Relaxed structures: Pnma Ru4Si3(001) on P63/mmc V2AlC(0001)

3 cells of Ru4Si3(001) on 8 of V2AlC(0001), with [100] along [1-100]; the film is strained by −3.6% and −4.2% in the plane and +4.7% along its normal. The learned potential PET-MAD placed the film on the substrate, for up to three pairs of terminations. DFT then relaxed up to 6 Å on each side of the interface, with the rest of the substrate held and the rest of the film rigid, and the same atoms of each slab alone.

The interface (16 Al, 16 C, 48 Ru, 36 Si and 32 V atoms), relaxed in r2SCAN+rVV10:
148
Lattice="0 4.9878 0 -11.5189 0 0 0 0 43.2" pbc="T T F"
Al -11.517 1.667 6.91
Al -8.638 1.667 6.91
Al -5.758 1.667 6.91
Al -2.878 1.667 6.91
Al -10.078 4.161 6.91
Al -7.198 4.161 6.91
Al -4.318 4.161 6.91
Al -1.438 4.161 6.91
V -10.078 0.833 9.114
V -7.199 0.833 9.114
V -4.319 0.833 9.114
V -1.439 0.833 9.114
V -8.639 3.327 9.114
V -5.759 3.327 9.114
V -2.879 3.327 9.114
V 0.001 3.327 9.114
C -8.639 0.004 10.238
C -5.759 0.004 10.238
C -2.88 0.004 10.238
C 0 0.004 10.238
C -10.079 2.497 10.238
C -7.199 2.497 10.238
C -4.319 2.497 10.238
C -1.44 2.497 10.238
V -8.639 1.665 11.37
V -5.759 1.665 11.37
V -2.879 1.665 11.37
V 0 1.665 11.37
V -10.079 4.159 11.37
V -7.199 4.159 11.37
V -4.319 4.159 11.37
V -1.44 4.159 11.37
Al -10.079 0.831 13.518
Al -7.199 0.831 13.518
Al -4.32 0.831 13.518
Al -1.44 0.831 13.518
Al -8.639 3.325 13.518
Al -5.76 3.325 13.518
Al -2.88 3.325 13.518
Al 0 3.325 13.518
V -2.871 1.644 15.675
V -8.634 1.68 15.667
V -5.758 1.659 15.674
V -0.003 1.661 15.681
V -7.207 4.149 15.667
V -10.062 4.153 15.664
V -4.324 4.17 15.664
V -1.427 4.171 15.677
C -11.505 0.014 16.799
C -5.769 0.015 16.799
C -2.871 0.006 16.79
C -10.054 2.509 16.791
C -7.21 2.519 16.802
C -4.329 2.469 16.773
C -1.428 2.467 16.803
C -8.631 4.968 16.78
V -2.881 3.271 17.806
V -10.045 0.836 17.873
V -7.22 0.842 17.875
V -11.488 3.302 17.875
V -5.755 3.32 17.888
V -4.307 0.817 17.995
V -1.431 0.808 18.048
V -8.63 3.365 18.055
Si -6.862 4.359 19.832
Ru -6.442 1.994 19.94
Ru -10.764 2.055 19.938
Si -10.68 4.484 19.87
Si -2.811 4.471 19.872
Ru -3.134 1.999 20.008
Ru -8.693 0.363 20.657
Ru -4.862 4.951 20.777
Ru -1.047 0.412 20.947
Si -8.674 2.691 21.06
Si -1.052 2.716 21.377
Si -4.85 2.43 21.646
Ru -10.552 3.779 22.148
Ru -6.887 3.721 22.194
Ru -2.904 3.748 22.27
Ru -6.796 1.232 22.653
Ru -2.97 1.228 22.714
Ru -10.572 1.299 22.666
Si -8.715 0.068 23.355
Si -4.896 0.054 23.375
Si -0.971 0.081 23.413
Ru -8.696 2.741 23.988
Ru -1.019 2.723 23.972
Ru -4.874 2.754 24.008
Ru -10.622 4.566 24.973
Ru -6.779 4.573 24.978
Ru -2.937 4.557 24.997
Si -10.616 2.014 25.094
Si -6.789 2.006 25.091
Si -2.943 2.012 25.094
Si -8.7 3.753 26.246
Si -4.861 3.753 26.246
Si -1.021 3.753 26.246
Ru -8.7 1.167 26.424
Ru -4.861 1.167 26.424
Ru -1.021 1.167 26.424
Ru -10.62 2.942 27.423
Ru -6.781 2.942 27.423
Ru -2.941 2.942 27.423
Si -10.62 0.356 27.602
Si -6.78 0.356 27.602
Si -2.941 0.356 27.602
Si -8.701 2.069 28.742
Si -4.861 2.069 28.742
Si -1.021 2.069 28.742
Ru -8.7 4.503 28.867
Ru -4.861 4.503 28.867
Ru -1.021 4.503 28.867
Ru -10.621 1.342 29.853
Ru -6.781 1.342 29.853
Ru -2.942 1.342 29.853
Si -10.621 3.987 30.382
Si -6.781 3.987 30.382
Si -2.941 3.987 30.382
Ru -8.701 2.832 31.174
Ru -4.861 2.832 31.174
Ru -1.022 2.832 31.174
Ru -8.7 0.346 31.617
Ru -4.861 0.346 31.617
Ru -1.021 0.346 31.617
Si -10.62 1.466 32.474
Si -6.78 1.466 32.474
Si -2.94 1.466 32.474
Ru -10.62 3.829 32.902
Ru -6.78 3.829 32.902
Ru -2.941 3.829 32.902
Ru -8.702 2.041 33.884
Ru -4.862 2.041 33.884
Ru -1.022 2.041 33.884
Si -8.7 4.565 34.019
Si -4.861 4.565 34.019
Si -1.021 4.565 34.019
Ru -10.62 0.453 35.234
Ru -6.781 0.453 35.234
Ru -2.941 0.453 35.234
Si -10.622 2.872 35.233
Si -6.782 2.872 35.233
Si -2.942 2.872 35.233
Ru -8.701 3.725 36.321
Ru -4.862 3.725 36.321
Ru -1.022 3.725 36.321
Si -8.699 1.329 36.357
Si -4.859 1.329 36.357
Si -1.02 1.329 36.357

The strained slab of Pnma Ru4Si3(001) alone (48 Ru and 36 Si atoms), relaxed in r2SCAN+rVV10:
84
Lattice="0 4.9878 0 -11.5189 0 0 0 0 30.24" pbc="T T F"
Si -2.913 4.479 6.848
Si -10.576 4.491 6.855
Si -6.767 4.489 6.854
Ru -10.605 2.088 7.062
Ru -6.74 2.088 7.062
Ru -2.911 2.083 7.065
Ru -4.832 0.222 7.865
Ru -0.993 0.219 7.866
Ru -8.671 0.273 7.885
Si -8.672 2.614 8.388
Si -4.83 2.57 8.418
Si -0.994 2.569 8.42
Ru -10.588 3.751 9.249
Ru -6.754 3.751 9.249
Ru -2.913 3.745 9.252
Ru -2.912 1.248 9.696
Ru -10.595 1.256 9.7
Ru -6.748 1.256 9.7
Si -8.671 0.069 10.393
Si -4.832 0.068 10.386
Si -0.992 0.068 10.386
Ru -8.671 2.738 10.977
Ru -4.831 2.743 10.981
Ru -0.993 2.743 10.98
Ru -10.591 4.575 11.987
Ru -6.752 4.575 11.987
Ru -2.912 4.575 11.989
Si -10.592 2.03 12.105
Si -6.751 2.029 12.106
Si -2.912 2.027 12.103
Si -8.671 3.766 13.249
Si -4.832 3.766 13.249
Si -0.992 3.766 13.249
Ru -8.671 1.18 13.427
Ru -4.832 1.18 13.427
Ru -0.992 1.18 13.427
Ru -10.592 2.955 14.427
Ru -6.752 2.955 14.427
Ru -2.912 2.955 14.427
Si -10.591 0.368 14.605
Si -6.752 0.368 14.605
Si -2.912 0.368 14.605
Si -8.672 2.082 15.746
Si -4.832 2.082 15.746
Si -0.993 2.082 15.746
Ru -8.672 4.516 15.87
Ru -4.832 4.516 15.87
Ru -0.993 4.516 15.87
Ru -10.592 1.355 16.856
Ru -6.753 1.355 16.856
Ru -2.913 1.355 16.856
Si -10.592 3.999 17.386
Si -6.752 3.999 17.386
Si -2.913 3.999 17.386
Ru -8.672 2.845 18.177
Ru -4.833 2.845 18.177
Ru -0.993 2.845 18.177
Ru -8.671 0.358 18.62
Ru -4.832 0.358 18.62
Ru -0.992 0.358 18.62
Si -10.591 1.479 19.478
Si -6.751 1.479 19.478
Si -2.912 1.479 19.478
Ru -10.591 3.842 19.906
Ru -6.752 3.842 19.906
Ru -2.912 3.842 19.906
Ru -8.673 2.053 20.887
Ru -4.833 2.053 20.887
Ru -0.994 2.053 20.887
Si -8.672 4.577 21.022
Si -4.832 4.577 21.022
Si -0.993 4.577 21.022
Ru -10.592 0.466 22.238
Ru -6.752 0.466 22.238
Ru -2.912 0.466 22.238
Si -10.593 2.885 22.237
Si -6.753 2.885 22.237
Si -2.914 2.885 22.237
Ru -8.673 3.738 23.325
Ru -4.833 3.738 23.325
Ru -0.994 3.738 23.325
Si -8.67 1.342 23.361
Si -4.83 1.342 23.361
Si -0.991 1.342 23.361

The interface (16 Al, 16 C, 48 Ru, 36 Si and 32 V atoms), relaxed in r2SCAN+rVV10:
148
Lattice="0 4.9878 0 -11.5189 0 0 0 0 43.2" pbc="T T F"
Al -11.517 1.667 6.846
Al -8.638 1.667 6.846
Al -5.758 1.667 6.846
Al -2.878 1.667 6.846
Al -10.078 4.161 6.846
Al -7.198 4.161 6.846
Al -4.318 4.161 6.846
Al -1.438 4.161 6.846
V -10.078 0.833 9.051
V -7.199 0.833 9.051
V -4.319 0.833 9.051
V -1.439 0.833 9.051
V -8.639 3.327 9.051
V -5.759 3.327 9.051
V -2.879 3.327 9.051
V 0.001 3.327 9.051
C -8.639 0.004 10.174
C -5.759 0.004 10.174
C -2.88 0.004 10.174
C 0 0.004 10.174
C -10.079 2.497 10.174
C -7.199 2.497 10.174
C -4.319 2.497 10.174
C -1.44 2.497 10.174
V -8.639 1.665 11.306
V -5.759 1.665 11.306
V -2.879 1.665 11.306
V 0 1.665 11.306
V -10.079 4.159 11.306
V -7.199 4.159 11.306
V -4.319 4.159 11.306
V -1.44 4.159 11.306
Al -10.079 0.831 13.455
Al -7.199 0.831 13.455
Al -4.32 0.831 13.455
Al -1.44 0.831 13.455
Al -8.639 3.325 13.455
Al -5.76 3.325 13.455
Al -2.88 3.325 13.455
Al 0 3.325 13.455
V -8.639 1.672 15.593
V -5.75 1.657 15.61
V -2.88 1.657 15.614
V -0.011 1.657 15.609
V -10.067 4.149 15.617
V -7.212 4.149 15.619
V -4.319 4.178 15.605
V -1.442 4.178 15.605
C -5.759 0.012 16.724
C -0.001 0.014 16.722
C -10.073 2.501 16.722
C -7.206 2.502 16.723
C -4.324 2.48 16.731
C -1.437 2.479 16.732
C -8.64 4.947 16.744
C -2.88 0.041 16.75
V -10.053 0.822 17.798
V -7.227 0.821 17.797
V -11.515 3.341 17.807
V -5.764 3.34 17.812
V -2.881 3.337 17.753
V -4.349 0.839 17.952
V -1.409 0.839 17.958
V -8.64 3.263 17.974
Si -2.89 1.934 19.802
Si -10.754 2.006 19.825
Si -6.556 2.011 19.829
Ru -10.676 4.411 19.885
Ru -6.628 4.415 19.887
Ru -2.894 4.372 19.955
Ru -8.654 1.218 20.604
Si -8.652 3.635 20.894
Ru -4.746 1.062 21
Ru -1.039 1.058 21.003
Si -4.794 3.487 21.068
Si -0.993 3.485 21.067
Si -10.563 0.328 22.235
Si -6.742 0.329 22.234
Ru -10.523 2.712 22.285
Ru -6.782 2.713 22.285
Si -2.893 0.272 22.394
Ru -2.893 2.726 22.404
Ru -8.652 4.577 23.242
Ru -4.852 4.496 23.361
Ru -0.935 4.495 23.362
Si -0.951 2.149 23.827
Si -4.835 2.15 23.828
Si -8.653 2.272 23.911
Ru -10.553 1.052 24.636
Ru -6.752 1.052 24.636
Ru -2.893 1.048 24.68
Ru -10.573 3.54 25.11
Ru -6.733 3.54 25.11
Ru -2.893 3.54 25.11
Si -8.652 4.693 25.904
Si -4.812 4.693 25.904
Si -0.973 4.693 25.904
Ru -8.653 2.05 26.431
Ru -4.813 2.05 26.431
Ru -0.974 2.05 26.431
Ru -10.572 0.224 27.418
Ru -6.732 0.224 27.418
Ru -2.893 0.224 27.418
Si -10.573 2.776 27.545
Si -6.733 2.776 27.545
Si -2.893 2.776 27.545
Si -8.652 1.064 28.683
Si -4.813 1.064 28.683
Si -0.973 1.064 28.683
Ru -8.652 3.651 28.861
Ru -4.813 3.651 28.861
Ru -0.973 3.651 28.861
Ru -10.572 1.875 29.861
Ru -6.733 1.875 29.861
Ru -2.893 1.875 29.861
Si -10.572 4.462 30.039
Si -6.733 4.462 30.039
Si -2.893 4.462 30.039
Si -8.653 2.748 31.18
Si -4.813 2.748 31.18
Si -0.974 2.748 31.18
Ru -8.653 0.314 31.304
Ru -4.813 0.314 31.304
Ru -0.973 0.314 31.304
Ru -10.573 3.469 32.287
Ru -6.733 3.469 32.287
Ru -2.894 3.469 32.287
Si -10.571 0.804 32.855
Si -6.731 0.804 32.855
Si -2.892 0.804 32.855
Ru -8.652 1.998 33.576
Ru -4.813 1.998 33.576
Ru -0.973 1.998 33.576
Ru -8.651 4.487 34.013
Ru -4.812 4.487 34.013
Ru -0.972 4.487 34.013
Si -10.569 3.331 34.891
Si -6.73 3.331 34.891
Si -2.89 3.331 34.891
Ru -10.571 0.967 35.37
Ru -6.731 0.967 35.37
Ru -2.892 0.967 35.37
Ru -8.65 2.838 36.236
Ru -4.81 2.838 36.236
Ru -0.971 2.838 36.236
Si -8.652 0.244 36.422
Si -4.812 0.244 36.422
Si -0.973 0.244 36.422

The strained slab of Pnma Ru4Si3(001) alone (48 Ru and 36 Si atoms), relaxed in r2SCAN+rVV10:
84
Lattice="0 4.9878 0 -11.5189 0 0 0 0 30.24" pbc="T T F"
Si -10.576 1.987 6.791
Si -6.737 1.987 6.791
Si -2.897 1.987 6.791
Ru -10.576 4.389 6.882
Ru -6.737 4.389 6.882
Ru -2.897 4.389 6.882
Ru -8.656 1.102 7.856
Ru -4.817 1.102 7.856
Ru -0.977 1.102 7.856
Si -8.656 3.534 7.975
Si -4.817 3.534 7.975
Si -0.977 3.534 7.975
Si -10.576 0.256 9.185
Si -6.737 0.256 9.185
Si -2.897 0.256 9.185
Ru -10.576 2.691 9.289
Ru -6.737 2.691 9.289
Ru -2.897 2.691 9.289
Ru -8.656 4.52 10.273
Ru -4.817 4.52 10.273
Ru -0.977 4.52 10.273
Si -8.656 2.186 10.802
Si -4.817 2.186 10.802
Si -0.977 2.186 10.802
Ru -10.576 1.035 11.589
Ru -6.736 1.035 11.589
Ru -2.897 1.035 11.589
Ru -10.576 3.529 12.056
Ru -6.737 3.529 12.056
Ru -2.897 3.529 12.056
Si -8.656 4.683 12.85
Si -4.816 4.683 12.85
Si -0.977 4.683 12.85
Ru -8.657 2.039 13.377
Ru -4.817 2.039 13.377
Ru -0.977 2.039 13.377
Ru -10.575 0.213 14.363
Ru -6.736 0.213 14.363
Ru -2.896 0.213 14.363
Si -10.576 2.765 14.49
Si -6.737 2.765 14.49
Si -2.897 2.765 14.49
Si -8.656 1.053 15.629
Si -4.816 1.053 15.629
Si -0.977 1.053 15.629
Ru -8.656 3.64 15.806
Ru -4.816 3.64 15.806
Ru -0.977 3.64 15.806
Ru -10.576 1.864 16.806
Ru -6.737 1.864 16.806
Ru -2.897 1.864 16.806
Si -10.576 4.451 16.985
Si -6.736 4.451 16.985
Si -2.897 4.451 16.985
Si -8.657 2.738 18.125
Si -4.817 2.738 18.125
Si -0.977 2.738 18.125
Ru -8.656 0.303 18.25
Ru -4.817 0.303 18.25
Ru -0.977 0.303 18.25
Ru -10.577 3.459 19.232
Ru -6.737 3.459 19.232
Ru -2.897 3.459 19.232
Si -10.575 0.793 19.801
Si -6.735 0.793 19.801
Si -2.895 0.793 19.801
Ru -8.656 1.987 20.522
Ru -4.817 1.987 20.522
Ru -0.977 1.987 20.522
Ru -8.655 4.476 20.958
Ru -4.815 4.476 20.958
Ru -0.976 4.476 20.958
Si -10.573 3.321 21.836
Si -6.733 3.321 21.836
Si -2.894 3.321 21.836
Ru -10.575 0.956 22.315
Ru -6.735 0.956 22.315
Ru -2.895 0.956 22.315
Ru -8.653 2.827 23.182
Ru -4.814 2.827 23.182
Ru -0.974 2.827 23.182
Si -8.656 0.233 23.367
Si -4.816 0.233 23.367
Si -0.977 0.233 23.367

The interface (16 Al, 16 C, 48 Ru, 36 Si and 32 V atoms), relaxed in r2SCAN+rVV10:
148
Lattice="0 4.9878 0 -11.5189 0 0 0 0 43.2" pbc="T T F"
Al -11.517 1.667 6.842
Al -8.638 1.667 6.842
Al -5.758 1.667 6.842
Al -2.878 1.667 6.842
Al -10.078 4.161 6.842
Al -7.198 4.161 6.842
Al -4.318 4.161 6.842
Al -1.438 4.161 6.842
V -10.078 0.833 9.046
V -7.199 0.833 9.046
V -4.319 0.833 9.046
V -1.439 0.833 9.046
V -8.639 3.327 9.046
V -5.759 3.327 9.046
V -2.879 3.327 9.046
V 0.001 3.327 9.046
C -8.639 0.004 10.17
C -5.759 0.004 10.17
C -2.88 0.004 10.17
C 0 0.004 10.17
C -10.079 2.497 10.17
C -7.199 2.497 10.17
C -4.319 2.497 10.17
C -1.44 2.497 10.17
V -8.639 1.665 11.302
V -5.759 1.665 11.302
V -2.879 1.665 11.302
V 0 1.665 11.302
V -10.079 4.159 11.302
V -7.199 4.159 11.302
V -4.319 4.159 11.302
V -1.44 4.159 11.302
Al -10.079 0.831 13.45
Al -7.199 0.831 13.45
Al -4.32 0.831 13.45
Al -1.44 0.831 13.45
Al -8.639 3.325 13.45
Al -5.76 3.325 13.45
Al -2.88 3.325 13.45
Al 0 3.325 13.45
V -11.514 1.658 15.599
V -8.645 1.658 15.599
V -5.743 1.678 15.615
V -2.896 1.678 15.615
V -4.32 4.139 15.633
V -10.079 4.17 15.583
V -7.178 4.152 15.604
V -1.461 4.152 15.604
C -8.639 0.008 16.705
C 0 0.009 16.705
C -10.079 2.455 16.712
C -7.191 2.512 16.708
C -1.448 2.512 16.708
C -5.753 4.97 16.743
C -2.887 4.97 16.743
C -4.32 2.518 16.79
V -7.203 0.849 17.796
V -4.32 0.826 17.814
V -1.436 0.849 17.795
V -11.49 3.315 17.774
V -8.669 3.315 17.774
V -10.079 0.783 17.931
V -5.802 3.332 17.976
V -2.837 3.332 17.976
Si -7.85 4.442 19.781
Si -0.791 4.442 19.781
Ru -8.019 1.903 19.864
Ru -0.622 1.903 19.864
Si -4.32 4.364 19.929
Ru -4.32 1.876 19.998
Ru -10.08 3.725 20.302
Si -10.08 1.112 20.65
Si -6.246 1.004 21.165
Si -2.394 1.004 21.165
Ru -6.253 3.457 21.254
Ru -2.387 3.457 21.254
Ru -8.335 0.185 22.13
Ru -0.305 0.185 22.13
Ru -4.32 0.193 22.278
Si -8.374 2.698 22.292
Si -0.266 2.698 22.291
Si -4.32 2.619 22.483
Si -6.263 4.36 23.549
Si -2.377 4.36 23.549
Ru -6.321 1.775 23.616
Ru -2.319 1.775 23.616
Si -10.08 4.367 23.607
Ru -10.08 1.8 23.767
Ru -8.165 3.621 24.627
Ru -0.475 3.621 24.627
Ru -4.32 3.58 24.662
Si -4.32 1.235 25.12
Si -8.15 1.294 25.241
Si -0.49 1.294 25.241
Ru -10.079 0.122 25.971
Ru -6.24 0.122 25.971
Ru -2.4 0.122 25.971
Ru -10.08 2.616 26.425
Ru -6.24 2.616 26.425
Ru -2.401 2.616 26.425
Si -8.159 3.769 27.218
Si -4.32 3.769 27.218
Si -0.48 3.769 27.218
Ru -8.16 1.126 27.746
Ru -4.32 1.126 27.746
Ru -0.481 1.126 27.746
Ru -10.079 4.287 28.732
Ru -6.239 4.287 28.732
Ru -2.4 4.287 28.732
Si -10.08 1.852 28.859
Si -6.24 1.852 28.859
Si -2.401 1.852 28.859
Si -8.16 0.14 29.998
Si -4.32 0.14 29.998
Si -0.48 0.14 29.998
Ru -8.16 2.727 30.175
Ru -4.32 2.727 30.175
Ru -0.48 2.727 30.175
Ru -10.08 0.951 31.175
Ru -6.24 0.951 31.175
Ru -2.4 0.951 31.175
Si -10.079 3.538 31.354
Si -6.24 3.538 31.354
Si -2.4 3.538 31.354
Si -8.159 1.824 32.464
Si -4.32 1.824 32.464
Si -0.48 1.824 32.464
Ru -8.16 4.37 32.602
Ru -4.32 4.37 32.602
Ru -0.48 4.37 32.602
Ru -10.08 2.567 33.59
Ru -6.24 2.567 33.59
Ru -2.401 2.567 33.59
Si -10.078 4.954 34.022
Si -6.238 4.954 34.022
Si -2.398 4.954 34.022
Ru -8.159 1.108 34.861
Ru -4.32 1.108 34.861
Ru -0.48 1.108 34.861
Ru -8.154 3.6 35.354
Ru -4.315 3.6 35.354
Ru -0.475 3.6 35.354
Si -10.076 2.275 36.115
Si -6.237 2.275 36.115
Si -2.397 2.275 36.115
Ru -10.078 4.902 36.409
Ru -6.238 4.902 36.409
Ru -2.398 4.902 36.409

The strained slab of Pnma Ru4Si3(001) alone (48 Ru and 36 Si atoms), relaxed in r2SCAN+rVV10:
84
Lattice="0 4.9878 0 -11.5189 0 0 0 0 30.24" pbc="T T F"
Ru -8.16 1.806 6.865
Ru -4.322 1.805 6.864
Ru -0.481 1.805 6.863
Si -8.16 4.33 6.869
Si -4.322 4.329 6.869
Si -0.481 4.329 6.869
Si -10.081 0.864 7.789
Si -6.241 0.866 7.795
Si -2.401 0.863 7.787
Ru -10.081 3.386 8.116
Ru -6.241 3.388 8.117
Ru -2.401 3.386 8.116
Ru -8.161 0.169 9.184
Ru -4.32 0.169 9.183
Ru -0.481 0.169 9.183
Si -8.161 2.573 9.314
Si -4.321 2.573 9.314
Si -0.481 2.573 9.313
Si -10.081 4.31 10.435
Si -6.241 4.31 10.435
Si -2.401 4.31 10.435
Ru -10.081 1.764 10.632
Ru -6.241 1.764 10.631
Ru -2.401 1.764 10.633
Ru -8.161 3.581 11.579
Ru -4.321 3.581 11.579
Ru -0.481 3.581 11.579
Si -8.161 1.228 12.103
Si -4.321 1.229 12.104
Si -0.481 1.229 12.104
Ru -10.081 0.086 12.884
Ru -6.241 0.086 12.884
Ru -2.401 0.086 12.884
Ru -10.081 2.58 13.337
Ru -6.241 2.58 13.337
Ru -2.401 2.58 13.337
Si -8.16 3.733 14.131
Si -4.321 3.733 14.131
Si -0.481 3.733 14.131
Ru -8.161 1.09 14.658
Ru -4.321 1.09 14.658
Ru -0.482 1.09 14.658
Ru -10.08 4.252 15.645
Ru -6.24 4.252 15.645
Ru -2.401 4.252 15.645
Si -10.081 1.816 15.771
Si -6.241 1.816 15.771
Si -2.401 1.816 15.771
Si -8.161 0.104 16.91
Si -4.321 0.104 16.91
Si -0.481 0.104 16.91
Ru -8.161 2.691 17.088
Ru -4.321 2.691 17.088
Ru -0.481 2.691 17.088
Ru -10.081 0.915 18.088
Ru -6.241 0.915 18.088
Ru -2.401 0.915 18.088
Si -10.081 3.502 18.266
Si -6.241 3.502 18.266
Si -2.401 3.502 18.266
Si -8.16 1.788 19.377
Si -4.321 1.788 19.377
Si -0.481 1.788 19.377
Ru -8.161 4.335 19.515
Ru -4.321 4.335 19.515
Ru -0.481 4.335 19.515
Ru -10.081 2.531 20.503
Ru -6.241 2.531 20.503
Ru -2.401 2.531 20.503
Si -10.079 4.918 20.935
Si -6.239 4.918 20.935
Si -2.399 4.918 20.935
Ru -8.16 1.072 21.773
Ru -4.321 1.072 21.773
Ru -0.481 1.072 21.773
Ru -8.155 3.564 22.267
Ru -4.316 3.564 22.267
Ru -0.476 3.564 22.267
Si -10.077 2.24 23.028
Si -6.237 2.24 23.028
Si -2.398 2.24 23.028
Ru -10.079 4.866 23.322
Ru -6.239 4.866 23.322
Ru -2.399 4.866 23.322
